Relaxed structures from a DFT study of Hf on Al's site at the coherent twin boundary on (111) in Al3Sc (Pm-3m)

They can include metastable forms and reference structures, such as a clean host or a free molecule. Learned potentials proposed many of the starting structures, and made any amorphous part.

A guest at one site (Al125HfSc42, net moment 1.2 μB), relaxed in r2SCAN:
168
Lattice="8.6692 -5.0052 0 0 10.0104 0 0 0 32.9508" pbc="T T T"
Sc 5.773 -3.33 1.211
Al 8.663 -3.336 1.218
Al 4.331 -0.83 1.218
Al 7.222 -0.831 1.218
Sc 2.881 1.67 1.211
Al 5.776 1.667 1.212
Al 1.441 4.173 1.213
Al 4.329 4.174 1.209
Al 7.224 4.175 1.212
Sc 0.001 6.673 1.204
Al 2.886 6.675 1.213
Al 1.441 9.177 1.218
Al 7.239 2.494 3.54
Al 4.334 -2.503 3.583
Al 7.22 -2.496 3.572
Al 2.882 0 3.572
Sc 5.774 0.007 3.588
Al 1.445 2.503 3.583
Al 4.316 2.502 3.556
Al 0 5.007 3.574
Sc 2.883 5.009 3.567
Al 5.771 5.022 3.556
Sc 8.66 5.007 3.588
Al 1.443 7.507 3.574
Sc 5.83 3.308 5.834
Al 5.777 -1.666 5.921
Al 1.442 0.835 5.921
Al 4.334 0.847 5.937
Al 7.247 0.822 5.934
Al 1.468 5.826 5.94
Al 7.213 5.833 5.937
Al 0.022 8.328 5.934
Sc 2.891 -1.657 5.956
Sc 8.66 -1.675 5.956
Al 2.904 3.342 5.954
Al 4.337 5.824 5.954
Sc 5.815 -3.253 8.292
Al 4.419 -0.785 8.292
Al 7.161 -0.768 8.292
Al 0 1.57 8.292
Sc 2.835 1.595 8.292
Al 5.8 1.607 8.292
Hf 4.446 4.107 8.292
Al 1.594 4.195 8.292
Al 7.288 4.184 8.292
Al 2.943 6.532 8.292
Sc 0.043 6.649 8.292
Al 1.355 9.198 8.292
Sc 2.891 -1.657 10.627
Sc 8.66 -1.675 10.627
Al 4.334 0.847 10.646
Al 7.247 0.822 10.65
Al 2.904 3.342 10.629
Al 1.468 5.826 10.643
Al 4.337 5.824 10.629
Al 7.213 5.833 10.646
Al 0.022 8.328 10.65
Al 5.777 -1.666 10.662
Al 1.442 0.835 10.662
Sc 5.83 3.308 10.749
Al 4.334 -2.503 13
Al 7.22 -2.496 13.011
Al 2.882 0 13.011
Sc 5.774 0.007 12.995
Al 1.445 2.503 13
Al 4.316 2.502 13.027
Al 7.239 2.494 13.043
Al 0 5.007 13.009
Sc 2.883 5.009 13.016
Al 5.771 5.022 13.027
Sc 8.66 5.007 12.995
Al 1.443 7.507 13.009
Sc 5.773 -3.33 15.372
Al 8.663 -3.336 15.365
Al 4.331 -0.83 15.365
Al 7.222 -0.831 15.365
Sc 2.881 1.67 15.372
Al 5.776 1.667 15.371
Al 1.441 4.173 15.37
Al 4.329 4.174 15.374
Al 7.224 4.175 15.371
Sc 0.001 6.673 15.379
Al 2.886 6.675 15.37
Al 1.441 9.177 15.365
Al 7.221 -4.169 17.725
Sc 2.886 -1.665 17.724
Al 5.775 -1.665 17.723
Sc 8.664 -1.666 17.724
Al 1.44 0.836 17.723
Al 4.331 0.837 17.725
Al 7.219 0.837 17.726
Al 2.885 3.341 17.725
Sc 5.776 3.339 17.724
Al 8.665 3.34 17.726
Al 1.442 5.841 17.727
Al 4.329 5.841 17.725
Sc 8.665 -5.002 20.088
Al 4.328 -2.499 20.08
Al 7.221 -2.5 20.08
Al 2.886 0.002 20.08
Sc 5.775 0.002 20.088
Al 8.665 0.001 20.081
Al 1.439 2.506 20.08
Al 4.332 2.506 20.081
Al 7.218 2.506 20.082
Sc 2.886 5.007 20.088
Al 5.775 5.006 20.081
Al 1.441 7.511 20.081
Sc 5.775 -3.334 22.445
Al 8.664 -3.333 22.428
Al 1.441 -0.832 22.428
Al 4.328 -0.832 22.428
Al 7.221 -0.832 22.428
Sc 2.885 1.671 22.445
Al 5.775 1.673 22.427
Sc 8.664 1.671 22.445
Al 1.439 4.173 22.427
Al 4.331 4.173 22.427
Al 7.218 4.173 22.427
Al 2.885 6.678 22.427
Al 7.293 -4.21 24.767
Sc 2.885 -1.666 24.767
Sc 8.665 -1.665 24.767
Al 5.775 -1.582 24.767
Al 1.368 0.795 24.767
Al 4.403 0.795 24.767
Al 7.146 0.795 24.767
Sc 5.774 3.34 24.767
Al 2.884 3.424 24.767
Al 8.665 3.424 24.767
Al 1.513 5.8 24.767
Al 4.257 5.801 24.767
Sc 5.775 -3.334 27.089
Al 8.664 -3.333 27.106
Al 1.441 -0.832 27.106
Al 4.328 -0.832 27.106
Al 7.221 -0.832 27.106
Sc 2.885 1.671 27.089
Al 5.775 1.673 27.106
Sc 8.664 1.671 27.089
Al 1.439 4.173 27.107
Al 4.331 4.173 27.107
Al 7.218 4.173 27.106
Al 2.885 6.678 27.107
Sc 8.665 -5.002 29.446
Sc 5.775 0.002 29.446
Sc 2.886 5.007 29.445
Al 4.328 -2.499 29.454
Al 7.221 -2.5 29.454
Al 2.886 0.002 29.454
Al 8.665 0.001 29.453
Al 1.439 2.506 29.454
Al 4.332 2.506 29.452
Al 7.218 2.506 29.451
Al 5.775 5.006 29.452
Al 1.441 7.511 29.453
Al 7.221 -4.169 31.809
Sc 2.886 -1.665 31.81
Al 5.775 -1.665 31.811
Sc 8.664 -1.666 31.81
Al 1.44 0.836 31.811
Al 4.331 0.837 31.809
Al 7.219 0.837 31.808
Al 2.885 3.341 31.809
Sc 5.776 3.339 31.809
Al 8.665 3.34 31.808
Al 1.442 5.841 31.807
Al 4.329 5.841 31.809

A guest at one site (Al125HfSc42), relaxed in r2SCAN:
168
Lattice="8.6692 -5.0052 0 0 10.0104 0 0 0 32.9508" pbc="T T T"
Sc 5.781 -3.336 1.215
Al 1.452 -0.832 1.208
Al 4.331 -0.833 1.223
Al 7.223 -0.831 1.212
Al 0.006 1.674 1.208
Sc 2.894 1.671 1.205
Al 5.778 1.665 1.217
Al 1.444 4.167 1.223
Al 4.33 4.171 1.217
Al 7.213 4.164 1.2
Sc 0.002 6.674 1.215
Al 2.892 6.671 1.212
Sc 8.617 4.975 3.516
Al 4.335 -2.503 3.568
Al 7.229 -2.507 3.578
Al 2.871 0.005 3.6
Sc 5.788 -0.011 3.588
Al 1.44 2.484 3.6
Al 4.311 2.489 3.594
Al 7.208 2.489 3.581
Al 0 5.006 3.568
Sc 2.885 5.018 3.588
Al 5.759 4.998 3.581
Al 1.443 7.514 3.578
Al 7.214 -4.161 5.926
Al 5.774 -1.671 5.945
Al 4.304 0.829 5.947
Al 7.208 0.85 5.943
Al 2.87 3.313 5.947
Al 1.44 5.836 5.945
Al 4.34 5.817 5.943
Al 0.004 8.328 5.926
Sc 8.623 -1.6 5.959
Hf 1.411 0.815 5.979
Sc 5.773 3.333 5.962
Sc 2.926 8.268 5.959
Al 1.414 -0.798 8.312
Al 4.393 -0.789 8.309
Al 7.144 -0.801 8.316
Al 0.016 1.623 8.312
Al 5.787 1.59 8.296
Sc 8.667 1.647 8.3
Al 1.514 4.199 8.309
Al 4.27 4.217 8.296
Al 7.326 4.23 8.262
Al 2.878 6.587 8.316
Sc 5.76 6.682 8.3
Sc 2.931 1.692 8.365
Al 7.241 -4.173 10.63
Al 7.231 0.839 10.649
Sc 5.785 3.34 10.631
Al 4.342 5.843 10.649
Al 0.007 8.357 10.63
Sc 2.896 -1.667 10.655
Al 5.782 -1.674 10.653
Al 1.447 0.835 10.681
Al 4.344 0.834 10.667
Sc 0.005 3.342 10.655
Al 2.894 3.345 10.667
Al 1.441 5.844 10.653
Al 4.337 -2.503 13.011
Al 7.226 -2.504 13.006
Al 2.89 0.003 13.015
Sc 5.783 0 12.998
Al 1.448 2.502 13.015
Al 4.34 2.505 13.011
Al 7.223 2.505 13.006
Al 0.001 5.007 13.011
Sc 2.891 5.009 12.998
Al 5.781 5.003 13.006
Sc 8.665 5.003 13
Al 1.444 7.509 13.006
Sc 5.783 -3.336 15.365
Al 1.447 -0.833 15.365
Al 4.337 -0.833 15.365
Al 7.225 -0.832 15.364
Al 0.002 1.669 15.365
Sc 2.892 1.67 15.37
Al 5.781 1.67 15.361
Al 1.448 4.173 15.365
Al 4.337 4.172 15.361
Al 7.226 4.172 15.364
Sc 0.002 6.676 15.365
Al 2.891 6.673 15.364
Al 7.227 -4.172 17.719
Sc 2.891 -1.668 17.718
Al 5.781 -1.667 17.719
Al 1.445 0.834 17.72
Al 4.336 0.835 17.72
Al 7.225 0.834 17.718
Sc 0.001 3.338 17.718
Al 2.891 3.338 17.72
Sc 5.78 3.337 17.718
Al 1.447 5.84 17.719
Al 4.335 5.84 17.718
Al 0.001 8.344 17.719
Al 4.334 -2.501 20.075
Al 7.227 -2.501 20.075
Sc 0.001 0 20.082
Al 2.891 -0.001 20.076
Sc 5.781 0.001 20.082
Al 1.444 2.504 20.076
Al 4.338 2.505 20.077
Al 7.224 2.505 20.076
Al 0.001 5.004 20.075
Sc 2.891 5.006 20.082
Al 5.781 5.004 20.076
Al 1.447 7.509 20.075
Sc 5.78 -3.336 22.44
Al 1.446 -0.835 22.422
Al 4.334 -0.834 22.423
Al 7.226 -0.835 22.423
Al 0 1.67 22.422
Sc 2.891 1.669 22.441
Al 5.781 1.671 22.422
Al 1.444 4.17 22.423
Al 4.337 4.171 22.422
Al 7.224 4.171 22.422
Sc 0.001 6.673 22.44
Al 2.89 6.676 22.423
Al 7.298 -4.213 24.762
Sc 2.89 -1.668 24.763
Al 5.781 -1.584 24.762
Al 1.372 0.792 24.763
Al 4.409 0.792 24.762
Al 7.152 0.792 24.762
Sc 0.001 3.337 24.763
Sc 5.78 3.337 24.763
Al 2.89 3.422 24.762
Al 1.519 5.798 24.762
Al 4.262 5.798 24.762
Al 0.001 8.427 24.762
Sc 5.78 -3.337 27.085
Al 1.446 -0.834 27.103
Al 4.334 -0.834 27.103
Al 7.226 -0.835 27.103
Al 0.001 1.669 27.103
Sc 2.89 1.669 27.085
Al 5.781 1.67 27.103
Al 1.444 4.171 27.103
Al 4.337 4.171 27.103
Al 7.224 4.171 27.102
Sc 0 6.674 27.085
Al 2.89 6.676 27.103
Sc 0 0 29.442
Sc 5.78 0 29.441
Sc 2.89 5.005 29.441
Al 4.334 -2.502 29.452
Al 7.225 -2.502 29.451
Al 2.891 0 29.451
Al 1.445 2.504 29.451
Al 4.336 2.503 29.451
Al 7.224 2.504 29.45
Al 0 5.004 29.452
Al 5.78 5.004 29.45
Al 1.446 7.508 29.451
Al 7.223 -4.171 31.805
Sc 2.893 -1.668 31.81
Al 5.781 -1.668 31.808
Al 1.448 0.836 31.803
Al 4.337 0.834 31.806
Al 7.222 0.834 31.808
Sc 0.002 3.339 31.81
Al 2.89 3.339 31.806
Sc 5.778 3.336 31.809
Al 1.446 5.84 31.808
Al 4.333 5.838 31.808
Al 0 8.341 31.805

A guest at one site (Al125HfSc42), relaxed in r2SCAN:
168
Lattice="8.6692 -5.0052 0 0 10.0104 0 0 0 32.9508" pbc="T T T"
Sc 5.784 -3.316 1.218
Al 8.656 -3.341 1.228
Al 4.343 -0.819 1.227
Al 7.231 -0.827 1.213
Sc 2.846 1.643 1.157
Al 5.773 1.674 1.24
Al 1.462 4.17 1.227
Al 4.337 4.163 1.24
Al 7.205 4.16 1.241
Sc 0.02 6.667 1.218
Al 2.899 6.675 1.213
Al 1.435 9.166 1.228
Al 4.336 -2.504 3.595
Al 7.234 -2.524 3.594
Sc 5.821 -0.073 3.605
Sc 0.002 0.001 3.6
Al 2.902 0.004 3.592
Al 1.455 2.511 3.592
Hf 4.332 2.501 3.598
Al 7.208 2.498 3.597
Al -0.001 5.007 3.595
Al 5.768 4.993 3.597
Sc 2.848 5.078 3.605
Al 1.431 7.527 3.594
Al 1.463 0.845 5.942
Al 4.335 0.839 5.947
Al 2.894 3.335 5.947
Al 7.232 -4.162 5.951
Al 5.772 -1.673 5.971
Sc 8.648 -1.661 5.979
Al 7.211 0.836 5.956
Sc 5.82 3.36 6.048
Al 1.437 5.835 5.971
Al 4.33 5.827 5.956
Al 0.012 8.344 5.951
Sc 2.886 8.32 5.979
Al 8.663 -3.422 8.305
Al 4.402 -0.796 8.303
Al 7.145 -0.8 8.312
Al 5.767 1.574 8.315
Sc 2.876 1.661 8.321
Sc 8.657 1.666 8.301
Al 1.511 4.211 8.303
Al 4.247 4.208 8.315
Al 7.303 4.216 8.318
Al 2.88 6.588 8.312
Sc 5.772 6.665 8.301
Al 1.368 9.214 8.305
Al 5.775 -1.677 10.649
Sc 8.666 -1.673 10.634
Al 7.221 0.83 10.647
Sc 5.772 3.333 10.633
Al 8.664 3.333 10.648
Al 1.436 5.84 10.649
Al 4.329 5.839 10.647
Al 7.218 5.837 10.648
Sc 2.884 8.342 10.634
Al 1.437 0.83 10.655
Al 4.329 0.829 10.65
Al 2.882 3.334 10.65
Al 7.217 -2.507 12.998
Al 2.884 -0.002 13.001
Sc 5.775 -0.003 12.991
Al 8.664 0 12.998
Al 1.44 2.499 13.001
Al 4.33 2.5 13
Al 7.22 2.5 12.999
Sc 2.885 5.003 12.991
Al 5.775 5.003 12.999
Sc 8.663 5.002 12.995
Al 1.438 7.504 12.998
Al 4.332 7.504 12.998
Al 8.666 -3.34 15.357
Al 4.333 -0.836 15.357
Al 7.22 -0.835 15.356
Sc 2.886 1.666 15.359
Al 5.776 1.667 15.355
Sc 8.666 1.667 15.359
Al 1.443 4.17 15.357
Al 4.332 4.168 15.355
Al 7.222 4.169 15.357
Al 2.887 6.67 15.356
Sc 5.777 6.672 15.359
Al 1.441 9.175 15.357
Al 5.778 -1.668 17.714
Sc 8.667 -1.669 17.711
Al 1.441 0.832 17.713
Al 4.334 0.832 17.713
Al 7.222 0.833 17.713
Al 2.888 3.337 17.713
Sc 5.778 3.336 17.711
Al 8.667 3.337 17.714
Al 1.444 5.838 17.714
Al 4.332 5.838 17.713
Al 7.224 5.837 17.714
Sc 2.888 8.34 17.711
Al 4.334 -2.501 20.07
Al 7.226 -2.502 20.07
Sc 0 0 20.078
Al 2.89 -0.002 20.07
Sc 5.779 0 20.078
Al 1.443 2.504 20.07
Al 4.336 2.503 20.07
Al 7.223 2.503 20.07
Al 0.001 5.004 20.07
Sc 2.89 5.005 20.078
Al 5.779 5.004 20.07
Al 1.446 7.509 20.07
Sc 5.781 -3.336 22.436
Al 1.448 -0.833 22.418
Al 4.335 -0.834 22.418
Al 7.227 -0.834 22.418
Al 0.002 1.671 22.418
Sc 2.892 1.669 22.435
Al 5.782 1.671 22.418
Al 1.445 4.171 22.418
Al 4.338 4.171 22.418
Al 7.225 4.172 22.418
Sc 0.002 6.675 22.436
Al 2.891 6.676 22.418
Al 7.302 -4.211 24.759
Sc 2.893 -1.667 24.759
Al 5.782 -1.581 24.76
Al 1.376 0.794 24.758
Al 4.41 0.795 24.759
Al 7.154 0.794 24.76
Sc 0.002 3.339 24.759
Sc 5.783 3.339 24.758
Al 2.893 3.422 24.759
Al 1.522 5.798 24.76
Al 4.264 5.798 24.76
Al 0.004 8.429 24.759
Sc 5.784 -3.334 27.079
Al 1.451 -0.832 27.1
Al 4.337 -0.832 27.101
Al 7.23 -0.833 27.102
Al 0.005 1.673 27.1
Sc 2.893 1.67 27.083
Al 5.784 1.673 27.101
Al 1.448 4.172 27.101
Al 4.341 4.172 27.101
Al 7.228 4.173 27.099
Sc 0.005 6.676 27.079
Al 2.894 6.678 27.102
Sc 0.004 0.002 29.438
Al 2.895 -0.001 29.449
Sc 5.789 0.005 29.443
Al 1.447 2.507 29.449
Al 4.345 2.509 29.444
Al 7.23 2.507 29.446
Sc 2.898 5.011 29.443
Al 5.786 5.008 29.446
Al 4.339 -2.496 29.45
Al 7.231 -2.5 29.45
Al 0.008 5.006 29.45
Al 1.451 7.512 29.45
Al 7.231 -4.167 31.81
Sc 2.9 -1.663 31.817
Al 5.79 -1.663 31.806
Al 1.438 0.83 31.792
Al 4.352 0.84 31.801
Al 7.227 0.839 31.816
Sc 0.01 3.343 31.817
Al 2.904 3.348 31.801
Sc 5.793 3.345 31.798
Al 1.455 5.846 31.806
Al 4.34 5.839 31.816
Al 0.007 8.345 31.81

A guest at one site (Al125HfSc42), relaxed in r2SCAN:
168
Lattice="8.6692 -5.0052 0 0 10.0104 0 0 0 32.9508" pbc="T T T"
Sc 5.739 -3.265 1.23
Al 8.657 -3.343 1.235
Al 4.326 -0.812 1.233
Al 7.223 -0.833 1.233
Sc 2.891 1.669 1.231
Al 5.794 1.677 1.232
Al 1.459 4.153 1.233
Al 4.349 4.179 1.232
Hf 7.225 4.172 1.231
Sc 0.042 6.602 1.23
Al 2.89 6.671 1.233
Al 1.434 9.169 1.235
Al 7.218 -2.517 3.603
Al 2.903 0.006 3.602
Sc 5.776 -0.021 3.616
Al 8.661 -0.002 3.615
Al 1.457 2.511 3.602
Al 4.355 2.515 3.588
Al 7.225 2.51 3.59
Sc 2.87 5.013 3.616
Al 5.786 5.002 3.59
Al 1.429 7.509 3.603
Al 4.329 7.501 3.615
Sc 0.046 0.026 3.677
Al 5.769 -1.675 5.966
Sc 8.659 -1.676 5.973
Al 1.45 0.837 5.98
Al 4.329 0.831 5.963
Al 7.22 0.836 5.956
Al 2.884 3.334 5.963
Sc 5.769 3.331 5.992
Al 8.656 3.327 5.97
Al 1.434 5.834 5.966
Al 4.334 5.835 5.956
Al 7.209 5.832 5.97
Sc 2.878 8.337 5.973
Al 8.664 -3.423 8.309
Al 4.4 -0.796 8.305
Al 7.147 -0.798 8.305
Al 5.773 1.581 8.309
Sc 2.885 1.666 8.313
Sc 8.661 1.664 8.306
Al 1.51 4.209 8.305
Al 4.255 4.209 8.309
Al 7.289 4.208 8.313
Al 2.883 6.589 8.305
Sc 5.772 6.669 8.306
Al 1.368 9.215 8.309
Al 5.775 -1.67 10.647
Sc 8.665 -1.672 10.634
Al 7.221 0.831 10.649
Sc 5.774 3.334 10.633
Al 8.664 3.333 10.65
Al 1.441 5.836 10.647
Al 4.33 5.838 10.649
Al 7.219 5.837 10.65
Sc 2.884 8.34 10.634
Al 1.442 0.833 10.652
Al 4.33 0.832 10.65
Al 2.885 3.334 10.65
Al 7.219 -2.506 12.997
Al 2.886 0 12.998
Sc 5.777 -0.002 12.99
Al 8.666 0 12.997
Al 1.443 2.5 12.998
Al 4.33 2.5 12.997
Al 7.222 2.5 12.997
Sc 2.887 5.004 12.99
Al 5.776 5.005 12.997
Sc 8.666 5.003 12.992
Al 1.44 7.505 12.997
Al 4.333 7.505 12.997
Al 8.668 -3.339 15.353
Al 4.334 -0.834 15.354
Al 7.222 -0.835 15.353
Sc 2.888 1.667 15.356
Al 5.778 1.666 15.354
Sc 8.668 1.667 15.357
Al 1.445 4.171 15.354
Al 4.332 4.171 15.354
Al 7.224 4.171 15.354
Al 2.888 6.672 15.353
Sc 5.778 6.673 15.357
Al 1.442 9.176 15.353
Al 7.225 -4.171 17.71
Sc 2.889 -1.668 17.707
Al 5.779 -1.668 17.71
Al 1.444 0.834 17.71
Al 4.336 0.833 17.71
Al 7.222 0.833 17.71
Sc 0 3.337 17.707
Al 2.89 3.338 17.71
Sc 5.779 3.337 17.708
Al 1.445 5.838 17.71
Al 4.333 5.838 17.71
Al 0 8.343 17.71
Al 4.334 -2.502 20.066
Al 7.226 -2.501 20.066
Sc 0.001 0 20.074
Al 2.891 -0.001 20.066
Sc 5.78 0 20.075
Al 1.445 2.504 20.066
Al 4.337 2.504 20.067
Al 7.224 2.504 20.067
Al 0.001 5.004 20.066
Sc 2.89 5.006 20.075
Al 5.78 5.004 20.067
Al 1.447 7.509 20.066
Sc 5.781 -3.335 22.432
Al 1.449 -0.833 22.414
Al 4.336 -0.833 22.414
Al 7.228 -0.833 22.414
Al 0.003 1.671 22.414
Sc 2.892 1.67 22.43
Al 5.781 1.671 22.414
Al 1.446 4.171 22.414
Al 4.338 4.171 22.414
Al 7.225 4.172 22.414
Sc 0.003 6.674 22.432
Al 2.893 6.676 22.414
Al 7.302 -4.21 24.756
Sc 2.894 -1.666 24.752
Al 5.783 -1.582 24.757
Al 1.377 0.795 24.754
Al 4.411 0.795 24.755
Al 7.156 0.795 24.756
Sc 0.004 3.339 24.752
Sc 5.783 3.339 24.753
Al 2.894 3.423 24.755
Al 1.521 5.799 24.757
Al 4.266 5.8 24.756
Al 0.006 8.429 24.756
Sc 5.788 -3.33 27.08
Al 1.453 -0.832 27.095
Al 4.338 -0.832 27.098
Al 7.232 -0.831 27.098
Al 0.007 1.675 27.095
Sc 2.893 1.67 27.077
Al 5.785 1.67 27.095
Al 1.448 4.172 27.098
Al 4.339 4.175 27.095
Al 7.233 4.176 27.09
Sc 0.01 6.678 27.08
Al 2.897 6.679 27.098
Al 4.342 -2.495 29.444
Sc 0.012 0.007 29.429
Al 2.896 0.001 29.449
Sc 5.788 0.006 29.444
Al 1.448 2.507 29.449
Al 4.329 2.5 29.432
Al 7.24 2.509 29.439
Al 0.01 5.008 29.444
Sc 2.899 5.01 29.444
Al 5.793 5.016 29.439
Al 7.231 -2.502 29.454
Al 1.448 7.513 29.454
Sc 5.737 3.312 31.748
Sc 2.91 -1.676 31.811
Al 5.789 -1.663 31.802
Al 1.425 0.823 31.831
Al 4.326 0.826 31.816
Al 7.23 0.849 31.814
Al 2.878 3.333 31.816
Al 8.663 3.339 31.826
Sc 0.003 3.358 31.811
Al 1.454 5.845 31.802
Al 4.35 5.837 31.814
Al 7.223 5.833 31.826
